Relaxed structures from a DFT study of Sn on Mo's site in free-standing monolayer 2H-MoS2

They can include metastable forms and reference structures, such as a clean host or a free molecule. Learned potentials proposed many of the starting structures, and made any amorphous part.

A slab (Mo35S72Sn, net moment 2 μB), relaxed in HSE06:
108
Lattice="18.902 0 0 -9.451 16.3696 0 0 0 19" pbc="T T F"
S -0.001 1.966 7.928
S -1.585 4.615 7.935
S 1.599 4.594 7.942
S -3.153 7.291 7.95
S 3.154 7.29 7.947
S -1.572 10.005 7.948
S 1.568 10.003 7.948
S 4.71 9.988 7.949
S -6.246 12.689 7.936
S -0.004 12.725 7.948
S 3.121 12.715 7.95
S 6.238 12.677 7.933
S -7.748 15.385 7.927
S 4.647 15.432 7.933
S 7.726 15.373 7.941
S -4.672 15.456 7.943
S -1.56 15.455 7.947
S 1.554 15.453 7.949
S 3.19 1.841 7.957
S 6.324 1.822 7.953
S 9.455 1.821 7.951
S 12.593 1.821 7.952
S 15.754 1.817 7.975
S 11.027 4.549 7.953
S 4.741 4.565 7.953
S 7.884 4.551 7.951
S 14.171 4.552 7.951
S 0.003 7.295 7.951
S 6.305 7.277 7.951
S 9.454 7.275 7.953
S 12.601 7.275 7.951
S -4.713 9.994 7.95
S 7.874 9.995 7.952
S 11.028 9.996 7.952
S -3.132 12.724 7.951
S 9.451 12.735 7.975
Sn 0.037 0.02 9.5
Mo 3.256 0.027 9.5
Mo 9.449 -0.001 9.5
Mo 4.755 2.745 9.5
Mo 7.89 2.734 9.5
Mo 11.025 2.729 9.5
Mo 14.163 2.735 9.5
Mo -1.596 2.849 9.5
Mo 1.652 2.805 9.5
Mo -3.157 5.481 9.5
Mo 0.003 5.486 9.5
Mo 3.161 5.488 9.5
Mo 6.313 5.465 9.5
Mo 9.455 5.459 9.5
Mo 12.601 5.461 9.5
Mo -4.725 8.185 9.501
Mo -1.574 8.196 9.5
Mo 1.578 8.195 9.5
Mo 4.724 8.183 9.501
Mo 7.877 8.183 9.501
Mo 11.03 8.182 9.501
Mo -6.282 10.894 9.501
Mo -3.14 10.907 9.501
Mo -0.002 10.911 9.501
Mo 3.137 10.902 9.501
Mo 6.277 10.887 9.501
Mo 9.451 10.898 9.501
Mo 7.773 13.544 9.5
Mo -7.781 13.562 9.5
Mo -4.698 13.629 9.501
Mo -1.565 13.638 9.501
Mo 1.559 13.634 9.501
Mo 4.685 13.618 9.501
Mo 6.165 16.329 9.5
Mo -3.117 16.362 9.5
Mo 3.116 16.362 9.501
S 3.19 1.841 11.043
S 6.324 1.822 11.048
S 9.455 1.821 11.05
S 12.593 1.821 11.049
S 15.754 1.817 11.025
S 11.027 4.549 11.048
S 4.74 4.565 11.047
S 7.884 4.551 11.049
S 14.171 4.552 11.049
S 0.003 7.294 11.05
S 6.305 7.277 11.05
S 9.454 7.274 11.048
S 7.874 9.995 11.049
S 11.028 9.996 11.05
S 9.451 12.735 11.026
S -0.001 1.966 11.072
S -1.585 4.615 11.065
S 1.599 4.594 11.057
S -3.153 7.29 11.051
S 3.154 7.29 11.054
S 12.602 7.275 11.05
S -4.713 9.993 11.051
S -1.572 10.005 11.053
S 1.568 10.003 11.053
S 4.71 9.988 11.053
S -6.246 12.689 11.066
S -3.132 12.724 11.05
S -0.004 12.725 11.053
S 3.121 12.715 11.052
S 6.238 12.677 11.068
S -7.749 15.385 11.073
S 4.647 15.433 11.068
S 7.726 15.373 11.059
S -4.673 15.456 11.058
S -1.561 15.455 11.054
S 1.554 15.454 11.053

A slab (Mo35S72Sn), relaxed in HSE06:
108
Lattice="18.902 0 0 -9.451 16.3696 0 0 0 19" pbc="T T F"
S 9.459 1.819 7.949
S 12.611 1.82 7.948
S 0.025 2.017 7.936
S 14.18 4.537 7.949
S -1.579 4.63 7.935
S 1.609 4.624 7.941
S 4.742 4.569 7.95
S 0.001 7.31 7.946
S 3.154 7.301 7.943
S 12.605 7.267 7.949
S -4.723 9.999 7.948
S -1.581 10.012 7.947
S 1.563 10.01 7.947
S 4.705 9.987 7.943
S 7.865 9.978 7.95
S -6.286 12.705 7.945
S -0.011 12.732 7.947
S 3.12 12.713 7.946
S 6.251 12.664 7.94
S 7.716 15.339 7.936
S -7.795 15.413 7.917
S 4.652 15.421 7.935
S -4.696 15.461 7.945
S -1.57 15.459 7.948
S 3.187 1.842 7.958
S 6.319 1.825 7.953
S 15.795 1.793 7.978
S 7.887 4.547 7.95
S 11.034 4.542 7.952
S -3.156 7.29 7.951
S 6.304 7.273 7.95
S 9.456 7.265 7.95
S 11.03 9.984 7.953
S -3.15 12.731 7.953
S 9.449 12.688 7.958
S 1.56 15.457 7.951
Mo 3.234 0.03 9.5
Mo 9.448 0.002 9.499
Mo 7.893 2.731 9.499
Mo 11.035 2.721 9.499
Mo 14.183 2.724 9.499
Mo 1.653 2.835 9.5
Mo 4.752 2.752 9.5
Mo -1.56 2.867 9.5
Mo -3.156 5.473 9.499
Mo 0.007 5.507 9.499
Mo 3.169 5.504 9.499
Mo 6.314 5.461 9.499
Mo 9.459 5.451 9.499
Mo 12.611 5.451 9.499
Mo -1.577 8.202 9.499
Mo 1.575 8.202 9.499
Mo 4.722 8.187 9.499
Mo 7.878 8.171 9.499
Mo 11.032 8.168 9.499
Mo 14.173 8.186 9.499
Mo -6.289 10.899 9.499
Mo -3.151 10.912 9.499
Mo -0.01 10.918 9.499
Mo 3.135 10.903 9.499
Mo 6.269 10.873 9.499
Mo 9.443 10.878 9.499
Mo 7.822 13.52 9.5
Mo -4.722 13.639 9.499
Mo -1.575 13.642 9.499
Mo 1.559 13.633 9.499
Mo 4.685 13.609 9.499
Mo 11.042 13.553 9.5
Mo 6.188 16.286 9.5
Sn -9.441 16.363 9.5
Mo -3.132 16.366 9.499
Mo 3.133 16.366 9.499
S 3.187 1.842 11.042
S 6.32 1.825 11.046
S 9.459 1.819 11.05
S 15.795 1.793 11.022
S 7.887 4.547 11.048
S 11.034 4.542 11.046
S 14.18 4.537 11.05
S 4.742 4.569 11.049
S -3.156 7.29 11.047
S 6.304 7.273 11.048
S 9.456 7.265 11.048
S 12.605 7.267 11.049
S 7.865 9.978 11.049
S 11.03 9.983 11.046
S -3.15 12.731 11.045
S 9.449 12.688 11.041
S 1.559 15.456 11.047
S 12.611 1.82 11.05
S 0.024 2.018 11.064
S -1.579 4.63 11.063
S 1.609 4.625 11.059
S 0.001 7.31 11.052
S 3.154 7.302 11.055
S -4.722 9.999 11.05
S -1.581 10.012 11.051
S 1.563 10.01 11.051
S 4.705 9.987 11.055
S -6.286 12.705 11.054
S -0.011 12.731 11.051
S 3.12 12.713 11.052
S 6.25 12.664 11.058
S 7.716 15.339 11.064
S -7.794 15.413 11.083
S 4.652 15.421 11.064
S -4.695 15.46 11.054
S -1.569 15.459 11.05

A slab (Mo35S72Sn), relaxed in HSE06:
108
Lattice="18.902 0 0 -9.451 16.3696 0 0 0 19" pbc="T T F"
S -0.002 1.969 7.927
S -1.585 4.616 7.936
S 1.598 4.595 7.943
S -3.153 7.291 7.95
S 3.154 7.29 7.947
S -4.713 9.993 7.95
S -1.572 10.005 7.948
S 1.569 10.004 7.948
S 4.71 9.988 7.949
S -6.246 12.688 7.936
S -0.003 12.726 7.948
S 3.122 12.715 7.95
S 6.239 12.678 7.934
S -7.747 15.383 7.927
S 4.648 15.433 7.933
S 7.73 15.375 7.941
S -4.672 15.455 7.943
S -1.56 15.455 7.947
S 1.554 15.454 7.948
S 3.188 1.84 7.957
S 6.323 1.822 7.953
S 9.455 1.821 7.951
S 12.593 1.821 7.952
S 15.753 1.818 7.974
S 11.027 4.549 7.952
S 4.74 4.564 7.953
S 7.884 4.551 7.951
S 14.171 4.553 7.951
S 0.003 7.296 7.951
S 6.305 7.277 7.951
S 9.453 7.274 7.953
S 12.601 7.275 7.951
S 7.874 9.994 7.952
S 11.028 9.995 7.952
S -3.131 12.724 7.951
S 9.452 12.733 7.975
Sn 0.039 0.022 9.5
Mo 3.255 0.025 9.5
Mo 9.449 -0.001 9.5
Mo 4.754 2.745 9.5
Mo 7.889 2.733 9.5
Mo 11.025 2.729 9.5
Mo 14.163 2.736 9.5
Mo -1.597 2.848 9.5
Mo 1.649 2.806 9.5
Mo -3.158 5.482 9.5
Mo 0.003 5.487 9.5
Mo 3.161 5.488 9.5
Mo 6.312 5.465 9.5
Mo 9.455 5.458 9.5
Mo 12.6 5.461 9.5
Mo -4.725 8.185 9.5
Mo -1.574 8.196 9.5
Mo 1.578 8.195 9.5
Mo 4.724 8.183 9.501
Mo 7.877 8.182 9.501
Mo 11.03 8.181 9.501
Mo -6.282 10.893 9.501
Mo -3.14 10.907 9.501
Mo -0.002 10.911 9.501
Mo 3.137 10.903 9.501
Mo 6.278 10.887 9.501
Mo 9.451 10.897 9.501
Mo 7.776 13.544 9.5
Mo -7.783 13.562 9.5
Mo -4.698 13.628 9.5
Mo -1.565 13.638 9.501
Mo 1.56 13.634 9.501
Mo 4.687 13.618 9.501
Mo 6.167 16.331 9.5
Mo -3.118 16.362 9.5
Mo 3.116 16.362 9.501
S 3.188 1.84 11.043
S 6.323 1.822 11.048
S 9.455 1.821 11.05
S 12.593 1.821 11.049
S 15.754 1.818 11.026
S 11.027 4.549 11.048
S 4.74 4.564 11.048
S 7.883 4.551 11.049
S 14.171 4.553 11.049
S 0.003 7.295 11.05
S 9.453 7.274 11.048
S 7.874 9.994 11.05
S 11.028 9.995 11.05
S 9.452 12.733 11.026
S -0.002 1.969 11.073
S -1.585 4.616 11.064
S 1.598 4.595 11.057
S -3.153 7.291 11.051
S 3.154 7.29 11.054
S 6.305 7.277 11.05
S 12.601 7.275 11.05
S -4.713 9.993 11.051
S -1.572 10.005 11.053
S 1.569 10.003 11.053
S 4.71 9.988 11.053
S -6.246 12.688 11.065
S -3.131 12.724 11.05
S -0.003 12.726 11.053
S 3.122 12.715 11.052
S 6.239 12.678 11.068
S -7.747 15.383 11.073
S 4.649 15.434 11.067
S 7.73 15.375 11.059
S -4.673 15.456 11.057
S -1.561 15.455 11.054
S 1.554 15.454 11.053

A slab (Mo35S72Sn, charge -1, net moment 1 μB), relaxed in r2SCAN+rVV10:
108
Lattice="19.0338 0 0 -9.5169 16.4837 0 0 0 19" pbc="T T F"
S 6.362 1.831 7.947
S 9.524 1.83 7.944
S 12.693 1.829 7.945
S 0.013 1.99 7.933
S 1.61 4.645 7.931
S 4.769 4.594 7.946
S 7.938 4.578 7.945
S 11.109 4.576 7.946
S 14.279 4.577 7.945
S -1.59 4.655 7.927
S -3.173 7.344 7.942
S 3.176 7.348 7.938
S 6.347 7.325 7.945
S 9.521 7.32 7.945
S 12.694 7.321 7.944
S 0.004 7.355 7.942
S -4.746 10.066 7.94
S -1.583 10.079 7.94
S 1.58 10.078 7.94
S 4.742 10.06 7.938
S 7.924 10.058 7.946
S 11.112 10.059 7.947
S -6.312 12.786 7.934
S -3.159 12.813 7.945
S -0.002 12.816 7.94
S 3.15 12.803 7.942
S 6.301 12.768 7.932
S -7.825 15.509 7.92
S 4.69 15.534 7.927
S 7.798 15.479 7.932
S -4.709 15.557 7.933
S -1.572 15.561 7.94
S 1.571 15.56 7.942
S 3.199 1.846 7.956
S 15.885 1.818 7.971
S 9.518 12.791 7.955
Mo 3.277 0.009 9.5
Mo 7.944 2.747 9.5
Mo 11.109 2.743 9.501
Mo 14.277 2.747 9.501
Mo 4.78 2.76 9.5
Mo -1.594 2.879 9.501
Mo 1.656 2.851 9.5
Mo -3.174 5.522 9.5
Mo 0.007 5.537 9.5
Mo 3.182 5.536 9.5
Mo 6.354 5.499 9.5
Mo 9.523 5.491 9.5
Mo 12.696 5.493 9.5
Mo -4.755 8.244 9.5
Mo 4.756 8.244 9.5
Mo 7.932 8.233 9.5
Mo 11.11 8.231 9.5
Mo -1.584 8.258 9.5
Mo 1.59 8.259 9.5
Mo -6.32 10.972 9.5
Mo -3.163 10.983 9.5
Mo -0.002 10.991 9.5
Mo 3.16 10.979 9.501
Mo 6.315 10.961 9.501
Mo 9.516 10.965 9.501
Mo 7.878 13.626 9.501
Mo 11.145 13.643 9.501
Mo -4.738 13.725 9.5
Mo -1.576 13.732 9.5
Mo 1.574 13.727 9.501
Mo 4.725 13.71 9.501
Mo 6.227 16.424 9.501
Sn -9.496 16.47 9.5
Mo -3.144 16.471 9.5
Mo 0.001 16.48 9.5
Mo 3.147 16.472 9.501
S 3.199 1.846 11.045
S 15.885 1.818 11.03
S 9.518 12.791 11.046
S 6.362 1.831 11.054
S 9.524 1.83 11.057
S 12.692 1.829 11.056
S 0.013 1.99 11.068
S 1.61 4.645 11.07
S 4.769 4.593 11.054
S 7.938 4.578 11.055
S 11.109 4.576 11.055
S 14.279 4.577 11.056
S -1.59 4.655 11.074
S -3.173 7.344 11.059
S 3.176 7.348 11.063
S 6.347 7.325 11.056
S 9.521 7.32 11.055
S 12.694 7.321 11.057
S 0.004 7.356 11.059
S -4.746 10.066 11.06
S -1.583 10.079 11.061
S 1.58 10.078 11.061
S 4.742 10.06 11.063
S 7.923 10.058 11.055
S 11.112 10.059 11.054
S -6.311 12.786 11.067
S -3.159 12.813 11.056
S -0.002 12.816 11.061
S 3.149 12.803 11.059
S 6.301 12.768 11.07
S -7.826 15.509 11.08
S 4.69 15.534 11.075
S 7.798 15.479 11.069
S -4.709 15.557 11.068
S -1.572 15.561 11.061
S 1.571 15.559 11.059

A slab (Mo35S72Sn, charge -1, net moment 1 μB), relaxed in HSE06:
108
Lattice="18.902 0 0 -9.451 16.3696 0 0 0 19" pbc="T T F"
S 0.009 1.982 7.941
S -1.582 4.627 7.933
S 1.599 4.612 7.94
S 3.153 7.298 7.947
S -4.714 9.997 7.949
S -1.573 10.01 7.948
S 1.567 10.008 7.948
S 4.707 9.99 7.947
S -6.27 12.697 7.942
S -0.005 12.727 7.948
S 3.126 12.715 7.95
S 6.255 12.678 7.94
S -7.77 15.399 7.927
S 4.652 15.426 7.933
S 7.738 15.37 7.94
S -4.679 15.451 7.942
S -1.563 15.453 7.949
S 3.18 1.835 7.964
S 6.318 1.819 7.955
S 9.456 1.818 7.952
S 12.601 1.817 7.953
S 15.771 1.808 7.981
S 7.882 4.547 7.954
S 11.03 4.545 7.954
S 14.178 4.548 7.953
S 4.736 4.564 7.954
S -3.152 7.295 7.95
S 0.003 7.305 7.95
S 6.302 7.274 7.953
S 9.454 7.27 7.953
S 12.605 7.271 7.952
S 7.866 9.986 7.954
S 11.035 9.988 7.955
S -3.14 12.726 7.953
S 9.451 12.698 7.964
S 1.557 15.452 7.95
Mo 3.255 0.014 9.501
Mo 4.748 2.743 9.501
Mo 7.889 2.729 9.501
Mo 11.029 2.725 9.501
Mo 14.173 2.73 9.5
Mo 1.648 2.83 9.5
Mo -1.586 2.866 9.5
Mo -3.155 5.487 9.5
Mo 0.004 5.5 9.5
Mo 3.159 5.498 9.5
Mo 6.309 5.461 9.501
Mo 9.456 5.454 9.501
Mo 12.606 5.456 9.501
Mo -4.723 8.188 9.501
Mo -1.575 8.202 9.501
Mo 1.577 8.202 9.501
Mo 4.722 8.187 9.501
Mo 7.876 8.175 9.501
Mo 11.032 8.173 9.501
Mo -6.276 10.896 9.501
Mo -3.143 10.908 9.501
Mo -0.004 10.915 9.501
Mo 3.136 10.903 9.501
Mo 6.269 10.884 9.5
Mo 9.449 10.886 9.501
Mo 7.823 13.527 9.5
Mo 11.066 13.544 9.5
Mo -4.708 13.631 9.501
Mo -1.567 13.637 9.501
Mo 1.561 13.632 9.501
Mo 4.69 13.616 9.5
Mo 6.176 16.31 9.499
Sn -9.429 16.356 9.499
Mo -3.123 16.357 9.501
Mo -0.002 16.366 9.501
Mo 3.121 16.358 9.5
S 3.18 1.835 11.037
S 6.318 1.819 11.046
S 9.456 1.818 11.049
S 12.601 1.817 11.048
S 15.771 1.807 11.02
S 7.882 4.547 11.048
S 11.03 4.545 11.047
S 14.178 4.548 11.048
S 4.735 4.564 11.047
S 6.302 7.274 11.048
S 9.454 7.27 11.048
S 12.605 7.271 11.049
S 7.866 9.987 11.047
S 11.035 9.988 11.046
S -3.14 12.726 11.048
S 9.451 12.698 11.037
S 0.009 1.982 11.06
S -1.582 4.627 11.068
S 1.599 4.612 11.061
S -3.152 7.295 11.051
S 0.003 7.305 11.051
S 3.153 7.298 11.055
S -4.714 9.997 11.053
S -1.573 10.01 11.053
S 1.567 10.008 11.053
S 4.707 9.99 11.055
S -6.27 12.697 11.059
S -0.005 12.727 11.053
S 3.126 12.715 11.051
S 6.256 12.679 11.061
S -7.771 15.4 11.073
S 4.653 15.426 11.067
S 7.738 15.371 11.059
S -4.679 15.451 11.06
S -1.563 15.453 11.053
S 1.557 15.452 11.051

A slab (Mo35S72Sn, charge -2), relaxed in r2SCAN+rVV10:
108
Lattice="19.0338 0 0 -9.5169 16.4837 0 0 0 19" pbc="T T F"
S 6.353 1.826 7.948
S 9.515 1.828 7.945
S 12.678 1.826 7.948
S -0.003 1.97 7.935
S -1.6 4.641 7.929
S 1.597 4.639 7.929
S 4.758 4.588 7.947
S 7.929 4.577 7.946
S 11.101 4.577 7.947
S 14.272 4.588 7.948
S -3.173 7.345 7.939
S -0.002 7.349 7.942
S 3.17 7.345 7.939
S 6.341 7.326 7.945
S 9.515 7.324 7.946
S 12.69 7.326 7.945
S -4.742 10.063 7.939
S -1.581 10.076 7.939
S 1.578 10.076 7.939
S 4.739 10.063 7.939
S 7.921 10.066 7.948
S 11.11 10.066 7.948
S -6.299 12.777 7.93
S -3.153 12.807 7.943
S -0.002 12.812 7.939
S 3.149 12.807 7.943
S 6.296 12.777 7.93
S -7.808 15.495 7.933
S -4.699 15.546 7.929
S 4.695 15.546 7.929
S 7.805 15.497 7.934
S -1.571 15.555 7.939
S 1.567 15.555 7.939
S 3.182 1.836 7.962
S 15.849 1.837 7.962
S 9.515 12.806 7.961
Mo 7.934 2.744 9.5
Mo 11.097 2.744 9.5
Mo 4.768 2.752 9.5
Mo 14.262 2.752 9.5
Mo -1.641 2.855 9.5
Mo 1.637 2.853 9.5
Mo -3.173 5.532 9.5
Mo -0.001 5.53 9.5
Mo 3.17 5.531 9.5
Mo 6.344 5.498 9.5
Mo 9.515 5.493 9.5
Mo 12.686 5.498 9.5
Mo -4.754 8.244 9.5
Mo 4.751 8.244 9.5
Mo 7.926 8.237 9.5
Mo 11.105 8.237 9.5
Mo -1.587 8.257 9.5
Mo 1.584 8.257 9.5
Mo -6.313 10.969 9.5
Mo -3.159 10.98 9.5
Mo -0.002 10.988 9.5
Mo 3.156 10.98 9.5
Mo 6.31 10.969 9.5
Mo 9.515 10.974 9.5
Mo -7.866 13.635 9.5
Mo 7.863 13.636 9.5
Mo -4.728 13.717 9.5
Mo -1.574 13.726 9.5
Mo 1.57 13.726 9.5
Mo 4.725 13.717 9.5
Mo -6.225 16.474 9.5
Mo -3.141 16.462 9.5
Mo -0.002 16.475 9.5
Mo 3.137 16.462 9.5
Mo 6.221 16.474 9.5
Sn 9.517 16.479 9.498
S 3.181 1.837 11.039
S 15.849 1.836 11.038
S 9.515 12.806 11.039
S 6.353 1.826 11.052
S 9.515 1.828 11.055
S 12.678 1.826 11.053
S -0.003 1.97 11.064
S -1.6 4.641 11.071
S 1.597 4.64 11.07
S 4.758 4.588 11.052
S 7.929 4.577 11.053
S 11.101 4.577 11.054
S 14.273 4.588 11.052
S -3.173 7.345 11.061
S -0.001 7.349 11.057
S 3.17 7.345 11.06
S 6.341 7.326 11.055
S 9.515 7.324 11.053
S 12.69 7.326 11.055
S -4.742 10.063 11.061
S -1.581 10.076 11.061
S 1.578 10.075 11.061
S 4.739 10.063 11.061
S 7.921 10.065 11.052
S 11.11 10.065 11.052
S -6.299 12.777 11.071
S -3.152 12.807 11.057
S -0.002 12.812 11.061
S 3.149 12.807 11.057
S 6.296 12.777 11.07
S -7.809 15.496 11.066
S -4.699 15.546 11.071
S 4.696 15.546 11.071
S 7.806 15.498 11.065
S -1.571 15.555 11.061
S 1.567 15.555 11.061

A slab (Mo35S72Sn, charge -2), relaxed in HSE06:
108
Lattice="18.902 0 0 -9.451 16.3696 0 0 0 19" pbc="T T F"
S 0 1.962 7.941
S -1.588 4.609 7.937
S 1.59 4.608 7.938
S -3.149 7.296 7.948
S 3.15 7.295 7.948
S -4.707 9.994 7.948
S -1.568 10.007 7.948
S 1.569 10.007 7.948
S 4.708 9.993 7.948
S -6.254 12.69 7.938
S 0 12.724 7.948
S 6.254 12.689 7.938
S -7.75 15.388 7.941
S -4.665 15.441 7.938
S -1.558 15.449 7.948
S 1.558 15.448 7.948
S 4.665 15.44 7.937
S 7.751 15.388 7.94
S 3.167 1.828 7.97
S 6.313 1.814 7.956
S 9.452 1.816 7.953
S 12.59 1.814 7.956
S 15.738 1.826 7.971
S 7.877 4.547 7.955
S 11.027 4.547 7.955
S 4.729 4.559 7.956
S 14.175 4.559 7.956
S 0.001 7.298 7.951
S 6.299 7.276 7.953
S 9.452 7.274 7.955
S 12.604 7.276 7.954
S 7.867 9.995 7.956
S 11.036 9.996 7.956
S -3.13 12.72 7.952
S 3.13 12.72 7.951
S 9.451 12.714 7.97
Sn 0 -0.001 9.498
Mo 4.741 2.736 9.5
Mo 7.882 2.727 9.5
Mo 11.021 2.727 9.5
Mo 14.163 2.736 9.5
Mo -1.631 2.836 9.5
Mo 1.633 2.834 9.5
Mo -3.15 5.496 9.5
Mo 0.001 5.492 9.5
Mo 3.152 5.494 9.5
Mo 6.304 5.461 9.5
Mo 9.452 5.456 9.5
Mo 12.6 5.461 9.5
Mo -4.719 8.189 9.5
Mo -1.574 8.201 9.5
Mo 1.576 8.2 9.5
Mo 4.72 8.188 9.5
Mo 7.873 8.18 9.5
Mo 11.03 8.18 9.5
Mo -6.267 10.893 9.5
Mo -3.136 10.905 9.5
Mo 0 10.913 9.5
Mo 3.137 10.905 9.5
Mo 6.268 10.893 9.5
Mo 9.451 10.896 9.5
Mo -7.812 13.539 9.5
Mo 7.812 13.539 9.5
Mo -4.695 13.624 9.5
Mo -1.561 13.633 9.5
Mo 1.562 13.632 9.5
Mo 4.695 13.623 9.5
Mo 3.117 16.35 9.5
Mo -6.179 16.366 9.5
Mo -3.116 16.35 9.5
Mo 0 16.362 9.5
Mo 6.18 16.363 9.499
S 3.166 1.828 11.03
S 6.313 1.815 11.045
S 9.452 1.816 11.047
S 12.591 1.814 11.044
S 15.738 1.826 11.028
S 7.877 4.547 11.046
S 11.027 4.547 11.046
S 4.729 4.559 11.045
S 14.175 4.559 11.044
S 0.001 7.298 11.049
S 6.299 7.276 11.047
S 9.452 7.274 11.046
S 12.604 7.276 11.047
S 7.867 9.995 11.045
S 11.036 9.996 11.045
S -3.13 12.72 11.049
S 3.131 12.72 11.049
S 9.45 12.715 11.03
S 0 1.962 11.058
S -1.588 4.609 11.062
S 1.589 4.607 11.062
S -3.149 7.296 11.053
S 3.15 7.295 11.053
S -4.707 9.994 11.053
S -1.568 10.007 11.053
S 1.569 10.007 11.053
S 4.708 9.994 11.053
S -6.254 12.689 11.063
S 0 12.724 11.053
S 6.255 12.689 11.062
S -7.752 15.389 11.058
S -4.665 15.441 11.063
S -1.558 15.449 11.053
S 1.558 15.448 11.053
S 4.665 15.44 11.062
S 7.751 15.389 11.058

A slab (Mo35S72Sn, charge +1, net moment 3 μB), relaxed in rev-vdW-DF2:
108
Lattice="19.0201 0 0 -9.5101 16.4719 0 0 0 19" pbc="T T F"
S 3.178 1.834 7.949
S 6.353 1.836 7.932
S 9.51 1.833 7.93
S 12.667 1.836 7.931
S 15.842 1.834 7.948
S 0 2.002 7.909
S -1.603 4.645 7.916
S 1.603 4.645 7.917
S 4.767 4.583 7.932
S 7.929 4.577 7.933
S 11.091 4.577 7.933
S 14.253 4.584 7.931
S -3.176 7.336 7.93
S 0 7.345 7.932
S 3.176 7.336 7.93
S 6.343 7.318 7.931
S 9.51 7.316 7.933
S 12.677 7.319 7.93
S -4.744 10.052 7.93
S -1.581 10.068 7.93
S 1.581 10.067 7.93
S 4.744 10.052 7.93
S 7.924 10.051 7.931
S 11.097 10.051 7.931
S -6.289 12.76 7.916
S -3.149 12.798 7.932
S 0 12.806 7.929
S 3.148 12.798 7.932
S 6.289 12.76 7.916
S 9.51 12.801 7.947
S -7.775 15.47 7.909
S -4.685 15.537 7.916
S 4.685 15.537 7.915
S 7.776 15.47 7.908
S -1.568 15.553 7.93
S 1.568 15.553 7.929
Sn 0 -0.001 9.499
Mo 9.51 0.003 9.502
Mo 7.932 2.747 9.502
Mo 11.088 2.747 9.502
Mo 4.773 2.755 9.502
Mo 14.247 2.755 9.501
Mo -1.627 2.863 9.501
Mo 1.627 2.862 9.502
Mo -3.183 5.516 9.502
Mo 0 5.523 9.502
Mo 3.183 5.516 9.503
Mo 6.346 5.495 9.503
Mo 9.51 5.49 9.503
Mo 12.675 5.495 9.502
Mo -1.588 8.247 9.503
Mo 1.588 8.247 9.503
Mo 4.758 8.233 9.503
Mo 7.924 8.228 9.503
Mo 11.096 8.228 9.502
Mo 14.262 8.233 9.502
Mo -6.324 10.957 9.502
Mo -3.162 10.972 9.502
Mo 0 10.981 9.503
Mo 3.162 10.973 9.503
Mo 6.324 10.956 9.502
Mo 9.51 10.96 9.502
Mo -7.844 13.631 9.501
Mo 7.844 13.631 9.5
Mo -4.727 13.709 9.502
Mo -1.574 13.723 9.502
Mo 1.574 13.723 9.502
Mo 4.727 13.709 9.501
Mo -6.217 16.449 9.501
Mo 6.217 16.448 9.5
Mo -3.141 16.469 9.502
Mo 3.141 16.469 9.501
S 3.177 1.834 11.055
S 6.353 1.835 11.073
S 9.51 1.833 11.074
S 12.668 1.835 11.072
S 15.843 1.833 11.054
S 0 2 11.092
S -1.603 4.644 11.087
S 1.603 4.644 11.087
S 4.767 4.583 11.073
S 7.929 4.577 11.072
S 11.091 4.577 11.072
S 14.254 4.583 11.072
S -3.176 7.336 11.075
S 0 7.345 11.073
S 3.176 7.336 11.075
S 6.343 7.318 11.075
S 9.51 7.316 11.072
S 12.677 7.318 11.074
S -4.745 10.052 11.075
S -1.581 10.068 11.076
S 1.582 10.068 11.076
S 4.745 10.053 11.075
S 7.924 10.052 11.073
S 11.096 10.052 11.073
S -6.289 12.761 11.087
S -3.149 12.799 11.073
S 0 12.807 11.076
S 3.149 12.799 11.073
S 6.289 12.761 11.086
S 9.51 12.803 11.054
S -7.777 15.471 11.092
S -4.686 15.537 11.087
S 4.686 15.537 11.086
S 7.777 15.471 11.091
S -1.568 15.554 11.075
S 1.569 15.554 11.074
